Relaxed crystal structures

S2N2 (P21/c), relaxed in rev-vdW-DF2:
{"group": "P2_1/c", "cell": {"a": 4.375, "b": 3.743, "c": 8.246, "beta": 105.81}, "sites": [["N", "4e", 0.1806, 0.0552, 0.4219], ["S", "4e", 0.2076, 0.6287, 0.1084]]}

Ti5Al2CN2 (R-3m), relaxed in rev-vdW-DF2:
{"group": "R-3m", "cell": {"a": 3.02, "c": 47.937}, "sites": [["Ti", "3a", 0, 0, 0], ["Ti", "6c", 0, 0, 0.1908], ["Ti", "6c", 0, 0, 0.2846], ["Al", "6c", 0, 0, 0.0952], ["C", "3b", 0, 0, 0.5], ["N", "6c", 0, 0, 0.3593]]}

Li5NCl2 (R-3m), relaxed in rev-vdW-DF2:
{"group": "R-3m", "cell": {"a": 3.624, "c": 28.546}, "sites": [["Li", "3a", 0, 0, 0], ["Li", "6c", 0, 0, 0.1746], ["Li", "6c", 0, 0, 0.4331], ["N", "3b", 0, 0, 0.5], ["Cl", "6c", 0, 0, 0.2818]]}

GaAlN2 (P3m1), relaxed in rev-vdW-DF2:
{"group": "P3m1", "cell": {"a": 3.161, "c": 5.129}, "sites": [["Ga", "1a", 0, 0, 0], ["Al", "1b", "1/3", "2/3", 0.4977], ["N", "1a", 0, 0, 0.3853], ["N", "1b", "1/3", "2/3", 0.8686]]}

GaAlN2 (Pna21), relaxed in rev-vdW-DF2:
{"group": "Pna2_1", "cell": {"a": 5.475, "b": 6.318, "c": 5.128}, "sites": [["Ga", "4a", 0.0849, 0.1248, 0], ["Al", "4a", 0.0822, 0.6251, -0.0004], ["N", "4a", 0.0887, 0.1311, 0.3849], ["N", "4a", 0.0777, 0.6191, 0.3704]]}

Sc2InN (P63/mmc), relaxed in rev-vdW-DF2:
{"group": "P6_3/mmc", "cell": {"a": 3.256, "c": 14.816}, "sites": [["Sc", "4f", "1/3", "2/3", 0.5807], ["In", "2c", "1/3", "2/3", 0.25], ["N", "2a", 0, 0, 0]]}

Tb2(CN2)3 (C2/m), relaxed in rev-vdW-DF2:
{"group": "C2/m", "cell": {"a": 14.289, "b": 3.779, "c": 5.249, "beta": 95.62}, "sites": [["Tb", "4i", 0.1342, 0, 0.5706], ["C", "2a", 0, 0, 0], ["C", "4i", 0.3283, 0, 0.9048], ["N", "4i", 0.0124, 0, 0.2353], ["N", "4i", 0.3098, 0, 0.6674], ["N", "4i", 0.3433, 0, 0.1367]]}

MgCN2 (R-3m), relaxed in HSE06+D3:
{"group": "R-3m", "cell": {"a": 3.233, "c": 14.052}, "sites": [["Mg", "3a", 0, 0, 0], ["C", "3b", 0, 0, 0.5], ["N", "6c", 0, 0, 0.4134]]}
